Relaxed structures: amorphous SiO2/HfO2 with an oxide layer of 50% Nd and 50% Ta

Each slab has the added oxide between SiO2 below and HfO2 above. Learned potentials melted, quenched and relaxed it. DFT then relaxed only its middle, for up to 12 steps.

A slab (Hf24Nd4O112Si24Ta4), relaxed in r2SCAN:
168
Lattice="10.5 0 0 0 10.5 0 0 0 30" pbc="T T F"
O 1.498 8.148 5.485
O 4.139 8.991 5.615
O 9.318 9.075 5.587
O 3.448 6.298 5.905
O 6.758 9.815 5.854
Si 2.994 7.885 6.088
Si 0.307 8.926 6.276
O 0.81 10.486 6.379
Si 5.265 9.789 6.541
Si 8.231 9.89 6.513
O 5.073 0.924 6.715
O 8.931 0.849 6.904
O 4.364 3.748 6.946
O 0.397 2.699 7.157
Si 3.603 5.219 7.166
Si 0.012 1.104 7.268
Si 4.455 2.186 7.552
O 2.082 4.79 7.596
O 2.825 8.132 7.696
O 10.45 8.149 7.694
O 2.952 1.601 7.751
O 5.263 8.869 7.918
O 8.076 9.159 7.946
Si 1.056 3.74 8.266
O 4.382 6.175 8.273
O 8.307 6.559 8.365
Si 9.045 8.014 8.524
Si 4.171 7.804 8.554
O 0.596 0.721 8.766
O 5.297 2.321 8.951
Si 2.056 1.378 9.084
O 6.665 4.502 9.066
O 10.365 4.466 9.072
O 1.794 2.922 9.496
Si 7.555 5.729 9.57
Si 6.008 3.332 10.007
O 9.255 8.539 10.027
O 2.798 0.405 10.137
O 3.969 7.984 10.141
O 6.671 6.814 10.371
O 7.28 2.485 10.572
Si 10.195 5.056 10.585
O 8.6 5.17 10.686
O 0.318 6.56 10.685
O 8.823 0.49 11.167
O 5.109 3.904 11.19
O 1.405 8.854 11.175
Si 8.681 9.408 11.261
Si 2.342 10.141 11.483
O 7.18 9.004 11.646
Si 3.945 7.926 11.747
Si 7.977 1.743 11.783
O 0.319 4.208 11.827
Si 0.377 7.755 11.778
Si 6.801 7.417 11.876
O 3.613 9.451 12.282
O 1.639 0.693 12.438
O 2.881 6.941 12.441
O 5.285 7.407 12.422
O 9.681 8.74 12.377
O 8.993 2.637 12.632
O 6.88 1.23 12.867
O 7.745 6.719 12.914
Si 10.253 3.463 13.16
O 0.543 6.968 13.223
Nd 4.522 4.244 13.329
O 3.493 2.273 13.595
Si 2.108 1.54 13.766
Si 2.024 6.466 13.77
O 0.738 2.437 13.961
O 2.401 4.971 14.005
O 9.823 4.482 14.34
O 6.628 3.911 14.409
Ta 7.033 0.591 14.633
Nd 8.863 7.702 14.606
O 5.854 9.717 14.598
O 8.606 10.063 14.724
O 2.036 0.49 15.016
O 4.707 6.805 15.108
O 2.131 7.447 15.097
Nd 3.737 9.22 15.211
O 8.417 1.925 15.594
O 5.954 1.685 15.895
Si 10.156 4.674 15.924
Nd 10.373 0.688 16.003
Ta 7.026 3.279 16.043
O 10.318 6.298 16.02
O 10.375 8.905 16.131
O 7.376 7.149 16.257
O 0.978 4.002 16.547
Ta 5.629 6.763 16.646
O 8.754 4.28 16.712
O 5.734 4.655 16.762
Ta 1.063 7.595 16.845
O 5.09 8.669 17.041
O 2.317 9.037 17.193
O 2.046 6.396 18.142
O 4.62 6.267 18.342
O 7.017 2.987 18.364
O 7.222 0.268 18.543
O 10.364 2.842 18.497
Hf 1.512 4.202 18.525
O 0.052 8.143 18.535
O 0.019 0.165 18.582
O 3.589 0.522 18.675
O 3.513 3.597 18.664
O 10.325 5.387 18.716
O 7.206 5.53 18.735
Hf 5.343 9.74 18.727
Hf 5.401 4.362 18.807
Hf 8.752 4.141 18.921
Hf 8.788 9.412 19.089
O 6.836 8.384 19.172
Hf 2.034 9.514 19.158
O 3.926 8.593 19.6
Hf 3.404 6.696 19.984
Hf 0.017 1.607 20.105
Hf 7.016 1.626 20.108
Hf 3.518 1.903 20.143
O 1.692 2.798 20.156
Hf 0.131 6.773 20.153
O 5.353 2.842 20.297
Hf 7.195 6.76 20.254
O 8.726 2.718 20.401
O 1.743 7.999 20.448
O 8.926 7.954 20.436
O 1.817 5.423 20.546
O 8.819 0.181 20.613
O 5.43 0.267 20.59
O 1.788 0.354 20.635
O 5.279 5.668 20.613
O 8.805 5.443 20.674
O 0.061 1.423 22.284
O 3.546 1.415 22.278
O 7.065 1.417 22.283
O 0.062 6.672 22.279
O 3.562 6.668 22.282
O 7.044 6.671 22.284
O 0.056 4.149 22.481
O 3.555 4.139 22.465
O 7.05 4.145 22.471
O 0.061 9.395 22.471
O 3.559 9.391 22.473
O 7.062 9.395 22.481
Hf 1.809 0.013 22.764
Hf 5.308 0.006 22.763
Hf 8.812 0.014 22.77
Hf 1.808 5.262 22.762
Hf 5.301 5.264 22.766
Hf 8.803 5.26 22.764
Hf 0.057 2.676 23.867
Hf 3.553 2.675 23.86
Hf 7.053 2.678 23.862
Hf 0.06 7.928 23.862
Hf 3.558 7.925 23.866
Hf 7.057 7.924 23.868
O 1.804 1.384 24.239
O 5.303 1.384 24.226
O 8.81 1.386 24.241
O 1.81 6.635 24.233
O 5.303 6.633 24.244
O 8.806 6.635 24.23
O 1.81 3.827 24.29
O 5.3 3.825 24.29
O 8.799 3.825 24.29
O 1.808 9.077 24.292
O 5.307 9.075 24.293
O 8.813 9.075 24.293

A slab (Hf24Nd4O112Si24Ta4), relaxed in r2SCAN:
168
Lattice="10.5 0 0 0 10.5 0 0 0 30" pbc="T T F"
O 9.98 6.447 5.435
O 8.835 9.25 5.456
O 1.002 4.284 5.781
O 8.344 1.584 5.863
Si 9.176 7.733 6.074
O 4.013 0.08 6.237
O 3.7 4.014 6.199
O 8.813 4.104 6.177
O 5.351 8.254 6.23
O 2.123 1.965 6.302
Si 10.143 5.045 6.276
O 7.734 7.048 6.266
Si 8.335 0.041 6.385
O 6.27 3.27 6.447
Si 2.203 3.553 6.607
Si 7.845 2.907 6.698
O 1.362 9.98 6.661
O 6.756 10.362 6.724
O 5.545 5.747 6.817
Si 2.582 0.539 6.889
Si 6.294 7.138 6.947
Si 5.262 9.753 6.853
Si 5.084 4.227 7.015
O 10.095 8.07 7.37
O 9.394 0.018 7.64
Si 0.196 9.522 7.726
O 10.331 5.324 7.878
O 1.98 3.914 8.195
O 7.871 2.614 8.313
O 4.989 9.603 8.44
O 2.798 0.661 8.489
O 6.611 7.559 8.494
O 4.756 4.007 8.585
Si 0.583 4.335 8.925
O 10.26 2.956 9.097
O 0.914 9.46 9.175
Si 5.991 8.735 9.386
Si 8.813 2.516 9.636
Si 2.029 0.027 9.745
O 7.206 9.602 9.938
Si 4.737 4.212 10.185
O 0.609 5.245 10.242
O 8.741 1.097 10.386
O 6.099 4.999 10.541
O 5.061 8.062 10.511
O 1.414 1.23 10.61
O 3.502 5.171 10.649
O 3.03 9.748 10.712
O 8.414 3.597 10.793
Si 8.279 10.174 11.02
O 4.641 2.886 11.154
Nd 9.827 6.969 11.163
O 9.53 9.24 11.351
Si 3.942 8.692 11.476
O 7.609 6.853 11.583
Si 6.463 5.785 11.917
O 2.95 7.512 11.95
Si 3.423 5.948 12.067
Si 1.553 1.521 12.19
Si 8.544 3.816 12.378
O 7.397 10.317 12.4
O 1.013 2.998 12.486
O 9.828 4.936 12.639
O 4.98 6.066 12.618
O 3.077 1.421 12.708
Si 4.402 2.393 12.714
O 4.739 9.41 12.674
O 0.663 0.411 12.947
O 7.279 4.718 12.917
O 2.164 5.348 12.916
O 5.622 1.387 13.153
Si 0.864 4.426 13.177
Si 5.974 10.29 13.181
O 8.747 2.587 13.329
O 10.375 7.592 13.479
O 4.268 3.512 13.835
Ta 0.174 9.382 13.959
O 7.19 7.531 14.461
O 6.327 9.961 14.711
O 0.551 4.46 14.751
Nd 8.798 6.042 14.778
O 9.247 9.914 14.937
Nd 7.899 1.319 14.954
O 1.656 9.534 15.1
O 7.035 4.874 15.902
O 2.063 2.375 16.006
Ta 7.048 8.507 16.019
Nd 4.299 3.535 16.099
O 4.401 1.067 16.234
Hf 2.53 0.448 16.262
O 6.423 2.486 16.382
O 9.207 2.716 16.433
O 8.707 7.645 16.593
Hf 0.645 3.783 16.651
O 5.789 7.518 16.907
O 9.499 5.14 16.988
O 7.011 10.252 17.116
Ta 7.805 3.799 17.161
O 1.867 5.248 17.256
O 1.256 0.435 17.782
Hf 5.697 0.985 17.898
O 4.662 4.924 18.191
Hf 9.175 6.757 18.396
O 3.673 10.454 18.378
O 0.437 7.931 18.512
O 3.86 2.445 18.601
O 7.096 2.575 18.637
O 0.923 2.837 18.552
O 7.699 5.137 18.722
Hf 1.97 6.505 18.839
Hf 5.632 6.617 18.827
O 3.784 7.563 18.752
O 7.45 7.742 18.893
Ta 2.285 1.357 19.09
O 0.041 5.588 19.422
O 5.841 10.338 19.695
O 9.168 10.271 19.923
Hf 4.138 3.969 20.04
O 2.417 5.069 20.148
Hf 3.894 9.13 20.077
Hf 0.538 3.889 20.236
Hf 0.288 9.144 20.186
Hf 7.485 9.256 20.203
Hf 7.257 3.779 20.254
O 5.722 5.23 20.429
O 2.059 10.443 20.359
O 9.19 3.103 20.617
O 2.123 7.91 20.62
O 5.559 7.948 20.615
O 2.211 2.58 20.681
O 5.626 2.66 20.728
O 9.264 7.812 20.668
O 0.422 3.838 22.303
O 3.92 3.836 22.306
O 7.425 3.841 22.309
O 0.426 9.087 22.316
O 3.935 9.09 22.314
O 7.431 9.092 22.319
O 0.427 1.313 22.497
O 3.926 1.314 22.504
O 7.427 1.317 22.51
O 0.426 6.566 22.502
O 3.926 6.567 22.501
O 7.426 6.568 22.509
Hf 2.175 2.432 22.788
Hf 5.675 2.432 22.795
Hf 9.178 2.433 22.791
Hf 2.177 7.683 22.796
Hf 5.678 7.684 22.8
Hf 9.178 7.686 22.801
Hf 0.424 5.096 23.886
Hf 3.923 5.097 23.888
Hf 7.425 5.097 23.893
Hf 3.928 10.348 23.895
Hf 7.428 10.35 23.9
Hf 0.428 10.35 23.893
O 2.175 1 24.319
O 5.675 1 24.324
O 9.181 1.001 24.321
O 2.173 3.807 24.256
O 5.674 3.807 24.262
O 9.175 3.808 24.26
O 2.175 6.246 24.317
O 5.672 6.246 24.324
O 9.177 6.247 24.321
O 2.18 9.058 24.265
O 5.678 9.06 24.27
O 9.178 9.059 24.273

A slab (Hf24Nd4O112Si24Ta4), relaxed in r2SCAN:
168
Lattice="10.5 0 0 0 10.5 0 0 0 30" pbc="T T F"
O 6.786 10.088 5.487
O 1.712 0.873 5.616
O 9.535 0.22 5.692
O 4.285 0.281 5.68
O 4.627 8.132 5.747
O 7.779 2.079 6.047
O 3.583 2.873 6.039
O 4.343 5.45 5.994
O 2.183 6.984 6.062
Si 5.308 9.598 6.098
Si 8.001 0.454 6.225
Si 3.167 1.306 6.248
Si 0.483 0.132 6.427
O 9.868 6.897 6.371
Si 3.774 6.914 6.458
O 8.024 4.979 6.638
O 0.832 9.074 6.701
Si 4.42 4.039 6.822
Si 0.841 7.464 6.85
Si 7.532 3.424 6.97
O 5.934 3.531 7.029
Si 8.569 6.41 7.261
O 7.524 7.674 7.503
O 5.565 9.463 7.695
O 7.997 10.326 7.754
O 0.487 0.898 7.874
O 3.092 1.121 7.853
O 3.866 6.94 8.103
O 8.294 2.97 8.322
O 3.903 4.361 8.336
Si 7.041 9.083 8.256
O 1.005 6.893 8.374
Si 1.804 0.98 8.819
O 9.058 6.115 8.771
Si 3.947 5.738 9.209
Si 10.345 6.839 9.516
O 5.467 5.761 9.724
O 1.787 2.277 9.78
O 7.136 8.881 9.828
O 1.821 10.155 9.762
Si 8.011 2.72 9.898
O 10.359 8.343 10.189
O 6.986 1.477 10.28
O 2.901 5.884 10.427
O 7.303 4.032 10.477
O 0.267 5.819 10.682
O 9.359 2.409 10.75
Si 6.479 5.337 10.887
Si 0.849 9.482 10.894
O 4.044 3.155 10.974
Si 2.487 2.704 11.142
O 7.543 6.508 11.104
Si 6.951 8.034 11.207
Si 1.667 5.575 11.43
O 10.401 0.132 11.546
O 5.393 7.857 11.557
Si 6.705 1.131 11.848
O 1.671 3.964 11.779
Si 9.651 1.476 12.065
O 1.733 8.867 12.108
O 5.58 4.955 12.216
O 2.454 1.532 12.272
Si 4.906 3.507 12.327
O 8.003 8.644 12.289
O 5.958 10.305 12.326
O 8.164 0.921 12.595
O 6.04 2.412 12.564
O 1.668 6.227 12.893
Nd 4.164 8.779 13.083
O 10.273 2.23 13.321
O 3.817 3.35 13.543
Si 3.037 1.877 13.766
Ta 7.382 9.567 13.876
O 4.095 0.678 14.038
Nd 0.514 8.199 14.041
O 6.101 8.37 14.299
Nd 1.27 4.328 14.367
O 9.11 9.509 14.664
O 2.015 2.192 14.928
O 6.567 0.472 14.966
O 1.358 9.963 15.157
Si 5.072 0.783 15.405
O 3.065 7.995 15.441
Nd 10.088 1.238 15.526
O 0.879 6.417 15.534
O 4.966 2.294 15.918
O 10.234 3.721 15.932
O 3.094 4.942 16.064
O 4.255 10.256 16.339
Ta 2.443 6.677 16.662
Ta 2.414 9.843 16.752
O 8.331 1.47 16.958
Hf 4.499 3.793 17.029
O 5.885 5.144 17.109
O 6.821 8.306 17.212
O 1.155 0.772 17.285
Hf 10.127 4.618 17.639
O 1.765 8.344 17.638
O 1.141 5.871 17.999
O 8.75 6 18.264
O 3.518 6.594 18.516
Hf 7.412 1.507 18.599
O 5.914 3.016 18.581
O 3.317 3.089 18.553
O 8.525 3.494 18.631
O 3.061 0.009 18.659
O 5.929 0.035 18.672
Hf 6.93 4.922 18.745
O 0.547 3.257 18.808
O 8.505 10.037 18.786
Ta 6.9 8.824 18.855
Hf 1.818 1.677 18.969
O 6.716 6.847 19.509
Hf 1.641 6.615 19.842
O 0.065 8.073 20.037
O 0.292 1.13 20.197
O 5.434 4.893 20.247
Hf 8.969 6.644 20.224
O 5.324 8.668 20.202
Hf 4.39 10.437 20.183
Hf 4.468 3.133 20.286
Hf 9.63 3.201 20.325
O 0.049 5.326 20.3
Hf 4.579 6.764 20.261
Hf 9.729 9.921 20.321
O 8.3 1.603 20.559
O 5.483 1.513 20.672
O 2.923 1.577 20.726
O 2.859 5.215 20.736
O 2.83 8.11 20.71
O 8.143 8.527 20.743
O 8.118 4.824 20.755
O 4.077 3.215 22.366
O 9.328 3.211 22.362
O 4.078 6.714 22.365
O 9.327 6.71 22.363
O 4.077 10.212 22.365
O 9.326 10.21 22.363
O 1.549 3.211 22.561
O 6.8 3.21 22.56
O 1.549 6.713 22.56
O 6.798 6.711 22.558
O 1.549 10.213 22.561
O 6.798 10.211 22.558
Hf 2.661 1.462 22.849
Hf 7.911 1.461 22.845
Hf 2.662 4.964 22.849
Hf 7.913 4.961 22.845
Hf 2.663 8.463 22.848
Hf 7.911 8.462 22.846
Hf 0.074 3.21 23.949
Hf 0.074 6.71 23.948
Hf 5.325 6.71 23.949
Hf 0.076 10.21 23.95
Hf 5.326 10.21 23.95
Hf 5.326 3.211 23.95
O 4.028 1.464 24.323
O 9.277 1.464 24.32
O 4.028 4.968 24.325
O 9.278 4.963 24.322
O 4.029 8.464 24.324
O 9.278 8.462 24.321
O 1.22 1.46 24.373
O 6.47 1.461 24.372
O 1.219 4.961 24.371
O 6.47 4.96 24.371
O 1.22 8.461 24.373
O 6.471 8.46 24.369

A slab (Hf24Nd4O112Si24Ta4), relaxed in r2SCAN:
168
Lattice="10.5 0 0 0 10.5 0 0 0 29" pbc="T T F"
O 7.659 10.104 5.049
O 9.969 1.146 5.146
O 10.209 9.089 5.058
O 5.078 9.391 5.123
O 5.818 1.536 5.163
O 4.571 6.675 5.239
O 2.568 8.235 5.259
O 1.618 2.688 5.409
Si 6.171 0 5.625
O 4.926 4.071 5.61
O 2.42 5.132 5.65
Si 9.177 10.267 5.579
Si 4.148 8.184 5.713
O 7.561 3.459 5.798
Si 1.2 8.951 5.773
O 1.77 10.483 5.785
Si 0.911 1.338 5.915
Si 6.017 2.934 6.003
Si 4.015 5.354 6.028
Si 1.333 4.062 6.244
O 10.188 4.301 6.25
Si 8.727 3.839 6.887
O 0.701 8.116 7.077
O 9.097 10.41 7.219
O 6.209 0.022 7.254
O 4.386 8.223 7.336
O 0.667 1.459 7.515
O 5.759 2.565 7.573
O 4.184 5.686 7.636
O 8.077 5.046 7.748
O 1.819 3.884 7.765
O 8.884 2.545 7.861
Si 9.695 1.157 8.105
Si 5.887 1.155 8.364
Si 4.749 7.035 8.396
O 6.361 6.863 8.606
Si 0.97 7.788 8.611
O 1.821 6.379 8.777
Si 1.399 4.815 9.042
Si 7.242 5.546 9.045
O 4.545 0.782 9.197
O 1.777 9.01 9.249
O 10.314 4.955 9.4
O 10.086 7.569 9.404
O 7.012 1.494 9.484
O 9.838 0.786 9.662
O 6.62 4.191 9.729
O 4.287 7.505 9.855
Si 9.726 6.238 10.233
O 8.143 6.109 10.271
Si 7.186 2.837 10.438
O 1.924 4.132 10.399
Si 4.007 1.006 10.723
O 8.792 2.834 10.84
Si 1.769 9.332 10.842
O 2.635 0.198 10.968
O 3.893 2.611 10.973
Si 9.446 1.325 11.14
O 3.922 5.423 11.286
Si 3.833 7.052 11.327
Si 3.172 3.979 11.452
O 2.429 7.936 11.546
O 0.377 9.486 11.547
O 10.34 6.217 11.745
O 5.011 0.309 11.79
O 6.484 2.487 11.827
O 8.308 0.384 11.875
O 0.027 1.581 12.305
Ta 6.62 0.702 12.712
O 4.469 7.571 12.717
Nd 0.277 3.791 12.95
O 2.549 3.866 12.916
Si 10.099 6.886 13.268
O 8.937 8.023 13.314
O 6.624 9.49 13.649
Nd 0.046 10.024 13.702
O 0.91 7.694 13.773
Ta 2.994 7.869 13.991
O 9.7 5.57 14.08
O 6.836 1.663 14.252
O 6.662 6.62 14.533
O 2.901 6.195 14.598
O 2.227 9.721 14.575
Ta 7.613 8.329 14.772
O 3.378 1.72 14.897
O 0.736 3.698 15.083
O 5.432 4.183 15.091
O 4.177 8.39 15.348
O 8.749 9.935 15.314
Nd 2.931 3.993 15.448
Si 6.152 5.553 15.597
O 0.623 0.891 15.749
Hf 6.725 2.695 15.913
Ta 2.476 0.625 15.987
O 8.951 7.353 16.056
O 8.702 2.462 16.178
Nd 9.993 5.061 16.437
O 7.339 4.8 16.493
O 6.691 8.48 16.516
Hf 9.386 0.722 16.804
O 5.552 1.396 16.756
O 5.282 6.142 16.877
O 1.856 5.304 17.155
Hf 4.755 8.158 17.181
O 2.496 2.214 17.382
O 3.085 9.907 17.448
Hf 8.465 8.348 17.714
O 10.28 9.446 17.652
O 7.801 10.331 17.839
O 7.05 2.915 18.214
Hf 6.301 4.831 18.402
Hf 6.089 0.75 18.538
O 10.453 6.668 18.458
O 7.524 6.665 18.603
O 3.519 7.458 18.608
O 4.507 4.027 18.656
Hf 1.903 6.244 18.803
O 5.286 9.395 18.77
O 9.756 1.311 18.889
O 9.507 4.367 18.917
Hf 3.025 2.796 19.166
O 4.245 1.173 19.483
Hf 3.313 9.786 19.457
Hf 8.557 2.757 19.646
Hf 0.032 9.89 19.556
Hf 9.06 6.181 19.809
O 9.075 8.377 19.798
O 1.751 0.748 19.907
O 1.981 4.539 19.931
O 1.607 8.508 19.931
O 7.219 1.24 20.114
O 7.341 4.633 20.117
O 0.212 2.87 21.633
O 5.463 2.872 21.637
O 0.217 6.373 21.636
O 5.466 6.371 21.637
O 0.215 9.875 21.636
O 5.466 9.873 21.638
O 2.741 2.872 21.835
O 7.991 2.871 21.833
O 2.745 6.37 21.834
O 7.994 6.371 21.831
O 2.744 9.872 21.834
O 7.992 9.872 21.84
Hf 1.63 1.121 22.119
Hf 6.88 1.121 22.123
Hf 1.63 4.621 22.12
Hf 6.88 4.621 22.12
Hf 1.632 8.121 22.12
Hf 6.881 8.121 22.122
Hf 4.216 2.871 23.224
Hf 9.467 2.87 23.221
Hf 4.218 6.37 23.223
Hf 9.467 6.37 23.221
Hf 4.218 9.871 23.223
Hf 9.47 9.87 23.224
O 0.266 1.122 23.593
O 3.072 1.122 23.646
O 5.514 1.123 23.595
O 8.324 1.123 23.648
O 0.263 4.621 23.591
O 3.071 4.622 23.649
O 5.513 4.62 23.593
O 8.322 4.621 23.644
O 0.265 8.123 23.592
O 3.074 8.122 23.645
O 5.514 8.119 23.594
O 8.323 8.118 23.648

A slab (Hf24Nd4O112Si24Ta4), relaxed in r2SCAN:
168
Lattice="10.5 0 0 0 10.5 0 0 0 30" pbc="T T F"
O 7.376 3.233 5.136
O 6.539 0.26 5.545
Si 7.037 1.801 5.922
O 9.09 5.178 6.037
O 6.461 5.6 6.091
Si 7.638 4.477 6.177
O 8.537 1.467 6.449
O 10.352 9.984 6.506
O 4.227 7.091 6.55
O 6.605 8.215 6.609
O 0.634 2.072 6.73
O 5.668 2.308 6.661
O 10.481 7.232 6.765
Si 6.073 9.755 6.761
Si 5.798 6.813 6.92
O 4.453 9.65 6.898
Si 9.944 0.983 7.036
O 2.06 8.692 7.032
O 3.15 3.108 7.127
O 0.946 4.693 7.138
Si 10.15 5.696 7.162
Si 0.469 8.68 7.282
Si 3.575 8.362 7.368
Si 1.544 3.213 7.468
O 7.687 3.846 7.675
Si 4.573 2.698 7.787
O 6.627 10.364 8.177
O 5.784 6.479 8.527
O 9.738 0.863 8.637
O 4.537 1.378 8.743
O 5.279 3.87 8.702
O 9.519 5.755 8.655
O 0.088 8.867 8.864
O 3.736 7.984 8.957
O 1.504 2.949 9.055
Si 6.876 3.673 9.06
Si 5.978 0.838 9.309
O 6.976 2.117 9.506
Si 4.973 7.201 9.693
Si 9.798 10.075 9.655
O 7.554 4.652 10.111
Si 9.095 5.15 10.12
O 8.371 9.534 10.269
O 10.111 3.942 10.437
Si 1.186 3.619 10.49
O 6.015 8.081 10.544
O 4.413 6.061 10.637
O 5.954 0.089 10.719
O 0.263 0.008 10.871
O 1.998 5.007 10.852
Si 6.941 9.332 11.07
O 9.1 6.063 11.476
O 1.546 2.646 11.694
Si 3.366 5.448 11.676
O 4.132 4.204 12.385
Si 0.092 0.062 12.476
O 7.041 9.099 12.643
O 2.975 6.62 12.71
O 9.289 0.926 12.91
Si 8.243 5.548 12.921
O 6.715 5.967 12.92
O 8.365 3.885 12.993
O 10.296 9.068 13.029
Nd 0.588 6.956 13.057
O 1.425 0.645 13.206
Si 1.546 2.265 13.275
Nd 5.335 7.493 13.63
O 2.865 2.743 14.026
O 0.249 2.904 14.001
Si 4.121 3.754 13.964
O 9.187 6.26 13.995
Ta 8.88 2.549 14.223
Nd 8.502 9.633 14.448
O 7.323 1.232 14.475
O 5.369 2.903 14.538
O 4.036 5.161 14.781
O 1.411 7.38 15.054
O 6.916 8.166 15.147
O 4.925 0.283 15.347
Si 5.918 1.542 15.299
O 9.902 0.76 15.607
O 1.476 4.784 15.591
O 8.348 3.484 15.72
Ta 2.689 6.267 15.741
O 4.016 7.82 15.703
O 2.048 10.022 16.449
O 6.287 5.827 16.54
O 2.055 2.238 16.667
Ta 0.828 0.854 16.847
O 6.364 1.932 16.799
Hf 4.031 9.647 16.817
Ta 6.915 7.55 16.909
Hf 6.947 4.031 17.195
O 8.762 7.706 17.198
Hf 1.25 3.955 17.399
O 5.835 8.939 17.489
O 2.541 5.883 17.6
O 10.295 2.545 17.722
O 5.26 3.614 18.219
O 4.333 0.579 18.517
O 0.279 0.183 18.635
O 7.865 5.236 18.636
O 0.108 5.29 18.626
O 3.355 8.809 18.588
O 7.741 2.816 18.742
O 7.632 0.295 18.935
Hf 5.961 1.666 18.964
Hf 9.29 6.889 19.027
O 0.599 7.907 18.986
Hf 9.277 1.574 19.205
O 4.479 6.487 19.207
O 7.154 7.57 19.193
O 1.954 3.525 19.333
Hf 2.434 7.176 19.276
Si 5.776 7.057 19.943
Nd 4.092 4.265 20.083
Hf 3.86 9.93 20.298
Hf 7.674 4.196 20.402
Hf 0.54 4.454 20.427
O 9.196 8.467 20.415
Hf 0.568 9.523 20.398
Hf 7.434 9.486 20.442
O 9.49 3.112 20.536
O 6.011 3.026 20.585
O 5.522 8.457 20.707
O 5.763 0.437 20.772
O 2.245 0.505 20.826
O 2.178 5.746 20.803
O 9.308 5.727 20.846
O 2.337 8.49 20.823
O 9.378 0.42 20.894
O 6.139 5.765 20.866
O 0.57 4.559 22.522
O 4.064 4.559 22.52
O 7.566 4.564 22.516
O 0.564 9.81 22.518
O 4.072 9.811 22.517
O 7.563 9.812 22.519
O 0.566 1.835 22.718
O 4.069 1.835 22.712
O 7.567 1.84 22.703
O 0.569 7.084 22.714
O 4.067 7.087 22.71
O 7.566 7.087 22.711
Hf 2.316 0.722 23.001
Hf 5.819 0.719 23.001
Hf 9.314 0.722 23.002
Hf 2.317 5.97 23.006
Hf 5.816 5.971 23.001
Hf 9.316 5.973 23.001
Hf 0.566 3.308 24.106
Hf 4.068 3.304 24.103
Hf 7.566 3.306 24.098
Hf 0.567 8.556 24.102
Hf 4.068 8.556 24.101
Hf 7.566 8.556 24.102
O 2.318 2.157 24.529
O 5.821 2.155 24.526
O 9.312 2.158 24.529
O 2.316 4.598 24.48
O 5.815 4.597 24.471
O 9.315 4.599 24.473
O 2.318 7.408 24.529
O 5.815 7.405 24.528
O 9.316 7.408 24.527
O 2.317 9.849 24.47
O 5.816 9.848 24.477
O 9.311 9.849 24.474
